Relaxed point defects in MgGaAlO4 (P4122)

Each is one defect in a periodic cell, named by the atoms that it adds and removes. Nearby atoms may have rearranged, and its site needn't be the most stable one. Unless it was free, the lattice is the bulk crystal's, which may come from another functional.

One interstitial Ni atom (Al16Ga16Mg16NiO64, charge +2, atomic moments summing to 1.9 μB), loosely relaxed in r2SCAN:
113
Lattice="5.7693 5.7693 -8.1071 5.7693 -5.7693 -8.1071 -5.7693 5.7693 -8.1071" pbc="T T T"
Mg 5.732 4.317 -20.279
O 7.239 2.934 -20.177
O 4.225 5.653 -20.244
O 2.782 4.239 -18.362
Mg 1.506 5.804 -18.275
O 5.866 1.517 -18.249
Al 7.163 2.863 -18.239
O 5.836 4.219 -18.24
Al 1.463 8.684 -18.238
O 2.799 1.546 -18.089
O 8.556 1.536 -18.119
O 2.812 7.314 -18.11
Ga 4.294 4.304 -17.226
O 7.289 2.792 -16.342
O 1.461 2.878 -16.316
O 1.548 8.578 -16.336
O 1.539 0.13 -16.185
O 4.242 0.119 -16.221
O 7.295 0.116 -16.203
O 9.996 0.088 -16.221
Mg -0.017 1.372 -16.187
Al 2.899 1.422 -16.198
Mg 5.774 1.432 -16.206
Al 8.656 1.441 -16.215
O 1.511 5.856 -16.197
O 4.234 5.882 -16.227
Al 2.911 7.225 -16.214
Mg 0.03 7.268 -16.2
O 4.219 2.809 -16.073
Ga 1.679 4.353 -15.09
O 8.713 1.495 -14.283
O 2.984 1.553 -14.289
O -0.074 4.248 -14.277
O 2.977 7.3 -14.316
Mg 4.33 0.01 -14.201
Mg 10.086 -0.018 -14.185
Al 4.401 2.912 -14.194
O 5.717 4.26 -14.219
Mg -1.451 5.779 -14.159
Mg 4.403 5.807 -14.17
O -0.12 7.277 -14.194
Al -1.436 8.648 -14.193
O -0.118 9.993 -14.217
O 2.977 -1.502 -14.068
O -0.116 1.508 -14.132
O 5.642 1.522 -14.133
O 3.086 4.283 -14.009
Ga 1.459 1.466 -13.17
Ga 7.23 1.468 -13.158
Ga 1.455 7.211 -13.195
O 4.227 -2.756 -12.283
O -1.512 2.979 -12.278
O 4.289 3.063 -12.305
O -1.547 8.724 -12.293
Al 2.768 -1.505 -12.235
Mg 5.814 -1.462 -12.23
Al 8.654 -1.437 -12.169
O 1.507 -0.126 -12.216
O 7.291 -0.117 -12.177
Al -2.87 4.348 -12.155
Mg 0.009 4.332 -12.152
Mg 5.813 4.394 -12.17
O 1.536 5.645 -12.196
Al 2.921 4.392 -12.129
O -1.51 5.658 -12.145
O 4.269 5.709 -12.119
O 7.295 -2.801 -12.039
O 1.561 2.98 -12.043
O 7.305 2.981 -12.027
O 4.251 -0.104 -11.905
Ga -1.463 1.465 -11.157
Ga 4.349 1.678 -11.173
Ga -1.466 7.23 -11.141
O 2.659 -1.528 -10.355
O 2.815 4.222 -10.259
O -2.958 4.262 -10.255
Al 7.231 -2.903 -10.161
Mg 1.328 -0.002 -10.17
O 0.112 1.548 -10.163
O 5.893 -4.205 -10.129
O 5.859 -1.468 -10.129
O 5.887 1.526 -10.144
Al 1.415 2.905 -10.145
O 5.887 4.238 -10.112
O 0.117 4.25 -10.122
Mg -4.329 5.781 -10.125
Mg 1.437 5.774 -10.128
Ga 4.157 -0.643 -9.976
O 2.85 1.463 -10.027
Ga -1.451 4.321 -9.122
Ga 4.312 4.313 -9.11
O 1.531 2.805 -8.254
Ni 5.442 -1.615 -8.189
O 4.297 0.084 -8.239
O 1.556 0.123 -8.128
Mg 0.004 1.443 -8.115
Al 2.857 1.471 -8.102
O -1.515 2.811 -7.985
O 4.237 2.782 -7.997
O 4.256 -3.066 -7.886
Ga 1.516 -1.462 -7.13
Ga -4.314 4.319 -7.097
Ga 1.466 4.322 -7.109
O 2.979 1.507 -6.231
O -0.084 1.563 -6.07
Al -1.422 2.894 -6.093
O -0.119 4.265 -6.105
Al 4.292 -2.957 -6.037
O 2.999 -1.525 -5.956
O 2.959 4.22 -5.96
Ga 1.483 1.464 -5.075
O 1.562 -0.087 -4.059
Ga -1.464 1.512 -3.006

One interstitial Ni atom (Al16Ga16Mg16NiO64, charge +4), loosely relaxed in r2SCAN:
113
Lattice="5.7693 5.7693 -8.1071 5.7693 -5.7693 -8.1071 -5.7693 5.7693 -8.1071" pbc="T T T"
Mg 5.719 4.316 -20.285
O 4.211 5.663 -20.255
O 7.22 2.923 -20.187
O 2.744 4.237 -18.368
Al 7.151 2.862 -18.251
Mg 1.5 5.811 -18.298
O 5.861 1.516 -18.244
O 5.811 4.216 -18.238
Al 1.462 8.684 -18.239
O 8.556 1.534 -18.121
O 2.813 7.305 -18.098
O 2.793 1.554 -18.048
Ga 4.267 4.298 -17.239
O 7.314 2.793 -16.348
O 1.301 3.007 -16.324
O 1.555 8.553 -16.33
O 1.553 0.138 -16.177
O 4.286 0.089 -16.206
O 7.29 0.107 -16.215
O 9.997 0.129 -16.237
Al 2.973 1.326 -16.193
Mg -0.007 1.375 -16.195
Mg 5.786 1.434 -16.207
Al 8.62 1.409 -16.248
O 1.31 5.674 -16.219
O 4.165 5.875 -16.226
Mg 0.016 7.279 -16.192
Al 2.972 7.313 -16.233
O 4.176 2.809 -16.072
Ga 1.453 10.082 -15.198
Ga 1.767 4.334 -15.015
O 8.742 1.538 -14.35
O -0.062 4.266 -14.374
O 2.954 7.278 -14.35
O 2.978 1.559 -14.306
Mg 4.34 0.004 -14.173
Mg 10.091 -0.009 -14.194
O -0.116 1.535 -14.153
Al 4.433 2.908 -14.189
O 5.736 4.262 -14.228
Mg 4.415 5.812 -14.154
O -0.135 7.278 -14.195
O -0.129 9.998 -14.232
O 2.975 -1.511 -14.075
O 5.657 1.522 -14.146
Al -1.469 2.833 -14.144
Mg -1.476 5.805 -14.131
O 3.146 4.278 -13.967
Ga 1.458 1.452 -13.175
Ga 7.25 1.478 -13.181
Ga 1.444 7.21 -13.202
O 4.221 -2.765 -12.289
O -1.492 2.988 -12.285
O 4.313 3.056 -12.298
O -1.568 8.726 -12.291
Al 2.754 -1.525 -12.244
Mg 5.793 -1.457 -12.248
Al 8.643 -1.431 -12.182
O 1.5 -0.133 -12.222
O 7.279 -0.112 -12.19
Mg 5.826 4.396 -12.168
O 1.54 5.623 -12.223
Mg 0.007 4.339 -12.116
Al -2.868 4.35 -12.146
Al 2.947 4.384 -12.101
O -1.505 5.66 -12.134
O 4.279 5.708 -12.101
O 7.267 -2.79 -12.033
O 1.566 2.967 -12.039
O 7.319 2.972 -12.029
O 4.263 -0.109 -11.921
Ga -1.458 1.465 -11.164
Ga 4.403 1.67 -11.187
Ga -1.467 7.24 -11.136
O 2.632 -1.545 -10.373
Al 7.235 -2.922 -10.183
Mg 1.306 -0.02 -10.175
O 0.118 1.545 -10.162
O 2.814 4.195 -10.247
O -2.953 4.257 -10.246
O 5.901 -4.199 -10.125
O 5.904 1.519 -10.122
Al 1.383 2.924 -10.148
O 5.89 4.232 -10.096
O 0.115 4.26 -10.128
Mg -4.334 5.775 -10.12
Mg 1.433 5.776 -10.14
O 5.763 -1.46 -10.03
Ga 4.053 -0.568 -9.966
O 2.953 1.338 -9.978
Ga -1.441 4.317 -9.13
Ga 4.315 4.317 -9.105
O 1.508 2.813 -8.273
Ni 5.599 -1.518 -8.17
O 4.386 -0.085 -8.182
O 1.579 0.124 -8.126
Mg -0.001 1.423 -8.116
Al 2.794 1.533 -8.07
O -1.483 2.822 -7.985
O 4.22 2.764 -7.995
O 4.369 -2.892 -7.927
Ga 1.539 -1.463 -7.127
Ga 1.451 4.327 -7.107
O 2.961 1.517 -6.229
O -0.091 1.56 -6.08
Al -1.416 2.899 -6.089
Al 4.326 2.886 -6.079
O -0.12 4.26 -6.105
O 2.952 4.231 -5.971
O 3.017 -1.521 -5.945
Ga 1.461 1.464 -5.065
O 1.569 -0.081 -4.048
Ga -1.459 1.515 -3.003

One interstitial Ni atom (Al16Ga16Mg16NiO64), loosely relaxed in r2SCAN:
113
Lattice="5.7693 5.7693 -8.1071 5.7693 -5.7693 -8.1071 -5.7693 5.7693 -8.1071" pbc="T T T"
Mg 4.333 5.763 -22.289
Al 2.893 4.33 -20.253
Mg 5.768 4.331 -20.276
O 4.24 5.657 -20.252
O 7.299 2.978 -20.152
Ga 4.289 7.226 -19.248
O 5.873 1.534 -18.26
Al 7.21 2.871 -18.267
O 2.829 4.241 -18.345
O 5.893 4.227 -18.264
Al 1.448 2.886 -18.247
Mg 1.452 5.768 -18.236
O 2.794 1.522 -18.12
O 8.588 1.502 -18.15
O 2.787 7.31 -18.111
Ga 4.366 4.304 -17.188
O 7.369 2.639 -16.405
Al 8.689 1.358 -16.251
O 1.515 2.795 -16.346
O 1.503 8.58 -16.341
O 1.528 0.111 -16.207
O 4.233 0.126 -16.222
O 7.304 0.098 -16.201
O 10.033 0.093 -16.231
Al 2.877 1.433 -16.218
Mg 5.763 1.434 -16.206
O 1.516 5.896 -16.2
O 4.215 5.948 -16.212
Al 2.853 7.237 -16.209
O 4.21 2.778 -16.079
Ni 6.037 5.21 -15.423
Ga 1.439 4.31 -15.225
O 2.949 1.518 -14.304
O 8.74 1.539 -14.316
O 2.918 7.351 -14.306
Mg 4.333 0.013 -14.18
O -0.093 1.506 -14.174
O 5.654 1.539 -14.16
Al 4.256 2.876 -14.158
O -0.091 4.237 -14.195
Mg -1.415 5.785 -14.182
O -0.125 7.308 -14.179
O -0.116 10.007 -14.204
O 2.962 -1.502 -14.058
O 8.742 -1.52 -14.055
Al -1.347 2.852 -14.145
O 5.388 4.232 -14.05
Mg 4.152 5.827 -14.069
O 2.869 4.242 -14.041
Ga 1.464 1.474 -13.155
Ga 7.224 1.452 -13.162
Ga 1.425 7.241 -13.16
O 4.238 -2.78 -12.282
O 4.184 2.957 -12.253
O -1.527 8.739 -12.291
Al 2.887 -1.421 -12.156
Mg 5.778 -1.436 -12.161
O 1.528 -0.109 -12.186
O 7.307 -0.117 -12.169
O -1.5 2.956 -12.248
Mg -0.007 4.348 -12.152
O 1.506 5.673 -12.169
O 4.244 -0.113 -12.139
Al -2.865 4.337 -12.128
Al 2.855 4.334 -12.144
Mg 5.735 4.337 -12.149
O -1.528 5.67 -12.13
O 4.198 5.669 -12.096
O 7.304 -2.807 -12.042
O 1.501 2.986 -12.033
O 7.302 2.977 -12.047
Ga 4.308 1.463 -11.149
Ga -1.469 7.245 -11.143
O 2.801 -1.528 -10.256
O -2.982 4.249 -10.254
O 2.783 4.266 -10.257
O 5.883 -4.232 -10.154
Mg 1.42 0.039 -10.185
O 5.883 1.526 -10.157
O 0.092 1.581 -10.184
O 5.895 -1.527 -10.12
Al 1.436 2.913 -10.148
Al 7.189 2.886 -10.14
O 5.874 4.239 -10.124
O 0.098 4.265 -10.116
Mg 1.423 5.78 -10.135
O 2.814 1.582 -10.043
Ga 4.322 -1.457 -9.14
Ga -1.475 4.35 -9.132
Ga 4.298 4.297 -9.14
O 1.503 0.345 -8.295
Mg -0.03 1.656 -8.179
O 1.539 2.894 -8.249
Mg 5.776 -4.335 -8.117
O 4.217 0.106 -8.126
Mg 5.753 1.436 -8.118
Al 2.873 1.481 -8.141
O 4.24 -2.965 -7.974
O 4.241 2.805 -7.991
O -1.577 2.862 -7.978
Ga 1.854 -1.788 -7.09
Ga -4.314 4.316 -7.092
Ga 1.463 4.335 -7.073
O 2.958 1.531 -6.222
O -0.157 1.567 -6.062
Al -1.456 2.923 -6.072
Al 4.323 2.886 -6.084
O -0.117 4.26 -6.092
O 3.148 -1.574 -5.876
Ga 1.445 1.44 -5.093
O 1.531 -0.125 -4.08
Ga -1.455 1.482 -3.042
Mg 1.426 0.005 -2.039

One interstitial Ni atom (Al16Ga16Mg16NiO64, charge +1, atomic moments summing to 1 μB), loosely relaxed in r2SCAN:
113
Lattice="5.7693 5.7693 -8.1071 5.7693 -5.7693 -8.1071 -5.7693 5.7693 -8.1071" pbc="T T T"
Mg 4.339 5.775 -22.275
O 4.227 2.993 -20.365
Mg 5.753 4.356 -20.25
O 4.213 5.658 -20.22
O 7.276 2.997 -20.118
Ga 4.299 7.233 -19.22
O 2.66 4.252 -18.441
O 5.883 1.553 -18.245
Al 7.225 2.873 -18.233
O 8.585 1.52 -18.119
O 2.789 1.558 -18.12
O 5.843 4.275 -18.147
O 2.765 7.309 -18.122
Ga 4.051 4.229 -17.344
O 1.525 2.822 -16.353
O 7.357 2.725 -16.33
O 4.112 5.893 -16.275
O 1.501 8.593 -16.338
O 1.524 0.124 -16.2
O 4.233 0.131 -16.23
O 7.31 0.105 -16.19
O 10.028 0.111 -16.213
Mg 0.004 1.444 -16.207
Al 2.866 1.43 -16.213
Mg 5.775 1.425 -16.209
Al 8.686 1.394 -16.21
O 1.493 5.893 -16.209
Al 2.829 7.24 -16.218
O 4.222 2.806 -16.099
Ni 5.781 4.777 -16.13
Ga 1.465 4.326 -15.201
O 2.964 1.541 -14.309
O 8.753 1.549 -14.292
O 2.942 7.326 -14.311
Mg 4.326 0.015 -14.187
O -0.091 1.519 -14.158
O 5.656 1.559 -14.176
Al 4.319 2.888 -14.172
O -0.069 4.238 -14.171
O 5.688 4.271 -14.207
Mg -1.376 5.794 -14.155
Mg 4.276 5.817 -14.153
O -0.103 7.326 -14.153
Al -1.426 8.67 -14.172
O -0.113 10.024 -14.18
O 2.953 -1.506 -14.056
O 8.737 -1.516 -14.065
Al -1.358 2.868 -14.142
O 2.98 4.256 -14.066
Ga 1.475 1.473 -13.156
Ga 7.23 1.471 -13.169
Ga 1.457 7.257 -13.148
O 4.218 -2.79 -12.288
O 4.254 2.993 -12.288
Al 2.873 -1.418 -12.155
Mg 5.738 -1.429 -12.177
Al 8.605 -1.427 -12.204
O 1.519 -0.1 -12.16
O 7.261 -0.106 -12.202
O -1.487 2.966 -12.239
Mg 5.781 4.358 -12.156
O 1.543 5.675 -12.165
O 7.252 -2.805 -12.072
O 4.22 -0.093 -12.145
Al -2.844 4.344 -12.104
Mg 0.025 4.341 -12.133
Al 2.893 4.351 -12.15
O -1.499 5.664 -12.108
O 4.246 5.668 -12.146
O 1.546 2.978 -12.022
O 7.309 2.991 -12.048
Ga 4.303 1.485 -11.155
Ga -1.464 7.242 -11.139
O 2.812 4.256 -10.251
Al 7.131 -2.895 -10.167
O 2.781 -1.52 -10.238
Mg 7.136 0.027 -10.154
O 5.862 1.558 -10.153
O -2.972 4.256 -10.241
O 5.864 -4.246 -10.149
O 5.834 -1.53 -10.138
Mg 1.475 0.042 -10.147
O 0.12 1.537 -10.125
Al 1.45 2.904 -10.121
Al 7.187 2.902 -10.137
O 0.121 4.248 -10.093
O 5.882 4.257 -10.123
Mg 1.442 5.777 -10.125
O 2.815 1.55 -9.999
Ga 4.3 -1.451 -9.106
Ga -1.463 4.329 -9.114
Ga 4.318 4.314 -9.118
O 1.544 2.812 -8.218
O 1.617 0.127 -8.061
O 4.254 0.118 -8.099
Mg -0.013 1.545 -8.108
Al 2.918 1.464 -8.091
Mg 5.761 1.457 -8.101
O 4.25 -2.956 -7.954
O -1.559 2.819 -7.984
O 4.254 2.818 -7.969
Ga -4.321 4.324 -7.085
Ga 1.458 4.314 -7.085
Ga 1.755 -1.626 -6.997
O 2.989 1.535 -6.188
O -0.135 1.537 -6.083
Al -1.459 2.909 -6.081
O -0.129 4.25 -6.11
O 3.108 -1.524 -5.868
Ga 1.455 1.455 -5.089
O 1.554 -0.109 -4.078
Ga -1.469 1.472 -3.049
Mg 1.433 0.01 -2.028

One interstitial Ni atom (Al16Ga16Mg16NiO64, charge +3, atomic moments summing to 1 μB), loosely relaxed in r2SCAN:
113
Lattice="5.7693 5.7693 -8.1071 5.7693 -5.7693 -8.1071 -5.7693 5.7693 -8.1071" pbc="T T T"
Mg 5.725 4.316 -20.284
O 7.232 2.93 -20.181
O 4.212 5.659 -20.249
O 2.755 4.238 -18.359
O 5.869 1.513 -18.251
Al 1.482 2.84 -18.269
Mg 1.496 5.807 -18.276
Al 7.157 2.862 -18.247
O 5.821 4.215 -18.242
Al 1.466 8.682 -18.237
O 2.81 1.537 -18.082
O 8.56 1.536 -18.122
O 2.811 7.306 -18.107
Ga 4.284 4.298 -17.234
O 7.305 2.792 -16.347
O 1.444 2.9 -16.323
O 1.55 8.568 -16.333
O 1.548 0.128 -16.182
O 4.256 0.111 -16.215
O 7.297 0.111 -16.21
O 10.001 0.115 -16.231
Mg 0 1.373 -16.189
Al 2.923 1.393 -16.196
Mg 5.781 1.429 -16.209
Al 8.644 1.431 -16.238
O 1.441 5.796 -16.206
O 4.203 5.872 -16.225
Al 2.921 7.245 -16.22
Mg 0.021 7.285 -16.191
O 4.21 2.809 -16.072
Ga 1.762 4.333 -15.104
O -0.078 4.255 -14.395
O 8.725 1.514 -14.319
O 2.984 1.556 -14.292
O 2.966 7.286 -14.329
Mg 4.332 0.006 -14.193
Mg 10.089 -0.014 -14.191
Al 4.421 2.907 -14.193
O 5.727 4.259 -14.222
Mg 4.411 5.809 -14.16
O -0.13 7.281 -14.189
O -0.126 9.997 -14.222
O 2.976 -1.508 -14.069
O -0.115 1.526 -14.142
O 5.651 1.518 -14.137
O 3.114 4.278 -13.99
Ga 1.461 1.457 -13.172
Ga 7.238 1.468 -13.167
Ga 1.449 7.212 -13.198
O 4.224 -2.762 -12.284
O -1.497 2.985 -12.289
O 4.301 3.064 -12.306
O -1.563 8.728 -12.291
Al 2.765 -1.512 -12.235
Mg 5.792 -1.463 -12.237
Al 8.643 -1.433 -12.171
O 1.503 -0.129 -12.218
O 7.273 -0.118 -12.171
Al -2.868 4.349 -12.156
Mg 5.82 4.397 -12.169
O 1.53 5.628 -12.216
O -1.501 5.654 -12.151
Mg 0.005 4.334 -12.118
Al 2.931 4.388 -12.119
O 4.271 5.709 -12.11
O 7.27 -2.791 -12.023
O 1.558 2.976 -12.044
O 7.314 2.975 -12.029
O 4.26 -0.108 -11.908
Ga -1.462 1.466 -11.159
Ga 4.383 1.679 -11.19
Ga -1.457 7.231 -11.145
O 2.643 -1.535 -10.36
O 2.815 4.206 -10.256
O -2.951 4.256 -10.256
Mg 1.307 -0.011 -10.175
O 0.114 1.549 -10.164
O 5.904 -4.204 -10.125
O 5.894 1.523 -10.133
Al 1.4 2.913 -10.144
O 5.89 4.234 -10.107
O 0.116 4.253 -10.116
Mg -4.325 5.773 -10.121
Mg 1.439 5.774 -10.133
O 5.766 -1.468 -10.018
O 2.906 1.391 -10.013
Ga 4.069 -0.558 -9.946
Ga -1.451 4.317 -9.116
Ga 4.315 4.32 -9.11
O 1.53 2.799 -8.267
Ni 5.516 -1.555 -8.165
O 4.321 0.062 -8.192
O 1.563 0.121 -8.13
Mg 0.001 1.432 -8.114
Al 2.843 1.486 -8.083
O -1.51 2.806 -7.985
O 4.227 2.788 -7.995
O 4.321 -2.986 -7.91
Ga 1.523 -1.462 -7.131
Ga -4.315 4.315 -7.091
Ga 1.459 4.319 -7.114
O 2.962 1.52 -6.221
O -0.09 1.562 -6.074
Al -1.424 2.895 -6.094
Al 4.324 2.886 -6.082
O -0.12 4.261 -6.108
Al 4.287 -2.955 -6.04
O 3.01 -1.525 -5.957
Mg 4.296 0.033 -6.045
O 2.951 4.23 -5.96
Ga 1.466 1.468 -5.065
O 1.568 -0.084 -4.055
Ga -1.455 1.514 -3.003

One O vacancy (Al16Ga16Mg16O63), loosely relaxed in r2SCAN:
111
Lattice="5.7693 5.7693 -8.1071 5.7693 -5.7693 -8.1071 -5.7693 5.7693 -8.1071" pbc="T T T"
Mg 4.33 5.779 -22.277
Mg 5.749 4.338 -20.275
Al 2.886 4.353 -20.267
O 4.227 5.649 -20.261
O 7.287 2.973 -20.15
O 2.794 4.236 -18.364
O 5.875 1.531 -18.261
Al 7.195 2.884 -18.246
O 5.876 4.238 -18.225
Al 1.451 8.644 -18.248
O 2.798 1.527 -18.118
O 8.566 1.531 -18.121
O 2.786 7.296 -18.109
Ga 4.296 4.306 -17.233
O 1.528 2.795 -16.34
O 7.292 2.798 -16.344
O 1.518 8.568 -16.335
O 1.53 0.111 -16.198
O 4.243 0.106 -16.235
O 7.295 0.106 -16.209
O 10.011 0.117 -16.228
Mg 0.001 1.438 -16.213
Al 2.883 1.429 -16.217
Mg 5.768 1.435 -16.212
Al 8.655 1.433 -16.214
O 1.521 5.876 -16.197
O 4.242 5.879 -16.227
Al 2.874 7.199 -16.23
O 4.241 2.796 -16.091
Ga 1.458 4.301 -15.207
Ga 7.226 4.302 -15.205
Ga 1.458 10.073 -15.204
O 2.97 1.528 -14.308
O 8.735 1.528 -14.322
O 2.964 7.297 -14.313
Mg 4.335 0.002 -14.188
O -0.104 1.533 -14.178
O 5.663 1.531 -14.164
Al -1.434 2.879 -14.171
Al 4.341 2.885 -14.188
O -0.111 4.243 -14.21
O 5.655 4.245 -14.207
Mg 4.326 5.77 -14.187
O -0.124 7.298 -14.18
O -0.119 10.005 -14.216
O 2.965 -1.525 -14.063
O 2.966 4.241 -14.065
Ga 1.457 1.465 -13.174
Ga 7.252 1.464 -13.16
Ga 1.451 7.234 -13.183
O 4.235 -2.795 -12.283
O -1.529 2.976 -12.292
O 4.236 2.978 -12.282
O -1.536 8.732 -12.294
Al 2.878 -1.434 -12.164
Mg 5.766 -1.435 -12.159
O 1.521 -0.108 -12.172
O 7.283 -0.119 -12.184
Al -2.873 4.318 -12.158
Mg -0.01 4.322 -12.166
Mg 5.776 4.336 -12.161
Al 2.892 4.355 -12.175
O 1.526 5.658 -12.181
O 4.229 -0.11 -12.143
O -1.526 5.66 -12.144
O 4.243 5.664 -12.149
O 7.291 -2.798 -12.037
O 1.531 2.971 -12.019
O 7.289 2.977 -12.039
Ga 4.302 1.465 -11.157
Ga -1.471 7.234 -11.152
Ga -1.245 1.446 -11.008
O 2.796 -1.529 -10.261
O -2.966 4.248 -10.255
O 2.828 4.276 -10.259
O 5.878 -4.242 -10.154
O 5.866 1.529 -10.155
Al 7.2 -2.884 -10.136
O 5.877 -1.53 -10.117
Mg 1.435 -0.025 -10.146
Mg 7.216 0.006 -10.144
Al 1.518 2.971 -10.131
O 0.126 4.215 -10.113
O 5.889 4.24 -10.117
Mg 1.431 5.788 -10.143
O 2.745 1.533 -10.029
Ga 4.306 -1.474 -9.122
Ga -1.468 4.294 -9.124
Ga 4.336 4.318 -9.109
O 1.494 2.785 -8.262
O 1.498 0.118 -8.119
O 4.218 0.111 -8.139
Mg -0.016 1.435 -8.062
Al 2.872 1.422 -8.11
Mg 5.761 1.431 -8.116
O 4.241 -2.973 -7.985
O -1.524 2.792 -7.982
O 4.218 2.793 -7.999
Ga 1.452 4.31 -7.093
O 2.953 1.524 -6.218
Mg 4.327 -0.004 -6.083
O -0.116 1.53 -6.05
Al -1.443 2.885 -6.075
Al 4.326 2.885 -6.087
O -0.118 4.236 -6.101
O 2.962 -1.522 -5.967
O 2.96 4.237 -5.97
Ga 1.463 1.463 -5.055
O 1.535 -0.112 -4.07
Ga -1.464 1.467 -3.042
Mg 1.441 -0.002 -2.029

Al in place of one Ga atom (Al17Ga15Mg16O64), relaxed in r2SCAN:
112
Lattice="5.7693 5.7693 -8.1071 5.7693 -5.7693 -8.1071 -5.7693 5.7693 -8.1071" pbc="T T T"
Mg 4.348 5.773 -22.291
Mg 5.774 4.348 -20.275
O 4.239 5.66 -20.251
O 7.294 2.982 -20.149
O 2.797 4.242 -18.366
O 5.879 1.53 -18.26
Al 7.198 2.887 -18.244
O 5.879 4.244 -18.228
O 2.797 1.527 -18.116
O 8.566 1.528 -18.12
O 2.797 7.295 -18.12
Ga 4.303 4.3 -17.228
O 1.526 2.796 -16.341
O 7.298 2.794 -16.339
O 1.527 8.564 -16.34
O 1.528 0.107 -16.201
O 4.234 0.109 -16.227
O 7.299 0.109 -16.199
O 10.013 0.109 -16.23
Mg 0.006 1.433 -16.209
Al 2.877 1.428 -16.204
Mg 5.766 1.432 -16.213
Al 8.656 1.428 -16.215
O 1.528 5.876 -16.197
O 4.239 5.877 -16.233
Al 2.883 7.197 -16.216
O 4.233 2.791 -16.086
Ga 1.466 4.301 -15.202
Ga 7.233 4.302 -15.2
Ga 1.466 10.07 -15.203
O 2.919 1.527 -14.279
O 8.751 1.524 -14.309
O 2.97 7.296 -14.312
Mg 4.325 0.002 -14.186
O 5.652 1.526 -14.167
Al -1.42 2.882 -14.183
Al 4.33 2.879 -14.187
O -0.11 4.242 -14.208
O 5.657 4.237 -14.206
Mg -1.436 5.768 -14.188
Mg 4.335 5.769 -14.189
O -0.111 7.298 -14.171
Al -1.431 8.655 -14.187
O -0.108 10.007 -14.207
O 8.742 -1.526 -14.065
O -0.061 1.536 -14.133
O 2.973 4.243 -14.065
Al 1.464 1.465 -13.176
Ga 7.234 1.463 -13.176
Ga 1.463 7.234 -13.175
O -1.529 2.972 -12.284
O 4.244 2.974 -12.287
O -1.525 8.743 -12.284
Al 2.882 -1.42 -12.168
Mg 5.769 -1.436 -12.163
Al 8.655 -1.431 -12.163
O 1.536 -0.06 -12.217
O 7.298 -0.111 -12.179
Mg 0.002 4.325 -12.166
Al 2.879 4.328 -12.166
Mg 5.77 4.335 -12.162
O 1.527 5.652 -12.183
O 4.242 -0.111 -12.144
O 1.527 2.919 -12.073
O -1.528 5.658 -12.143
O 4.237 5.656 -12.145
O 7.297 -2.798 -12.04
O 7.296 2.97 -12.04
Ga 4.304 1.466 -11.151
Ga -1.466 1.465 -11.148
Ga -1.467 7.235 -11.149
O 2.794 -1.52 -10.265
O -2.971 4.241 -10.259
O 2.795 4.234 -10.267
O 5.879 -4.241 -10.154
O 0.108 1.528 -10.151
O 5.877 1.529 -10.154
Al 7.199 -2.886 -10.137
O 5.877 -1.53 -10.117
Mg 1.434 0.006 -10.142
Mg 7.203 -0.001 -10.135
Al 1.43 2.878 -10.148
Al 7.199 2.883 -10.136
O 0.109 4.234 -10.125
O 5.877 4.238 -10.118
Mg 1.434 5.765 -10.137
O 2.799 1.526 -10.011
Ga 4.302 -1.469 -9.122
Ga -1.465 4.302 -9.122
Ga 4.302 4.301 -9.123
O 1.527 2.795 -8.236
O 1.528 0.108 -8.09
O 4.24 0.108 -8.126
Mg 0 1.433 -8.108
Al 2.882 1.428 -8.109
Mg 5.77 1.432 -8.11
O 4.249 -2.978 -7.98
O -1.529 2.795 -7.984
O 4.241 2.794 -7.985
Ga 1.466 4.3 -7.095
O 2.971 1.528 -6.205
O -0.109 1.529 -6.063
Al -1.429 2.885 -6.08
O -0.11 4.24 -6.1
O 2.97 -1.528 -5.958
O -2.798 4.24 -5.959
Ga 1.465 1.464 -5.068
O -1.527 2.971 -4.178
Al 2.884 -1.43 -4.056
O 1.529 -0.11 -4.073
Ga -1.464 1.464 -3.045
Mg 1.434 -0.001 -2.029
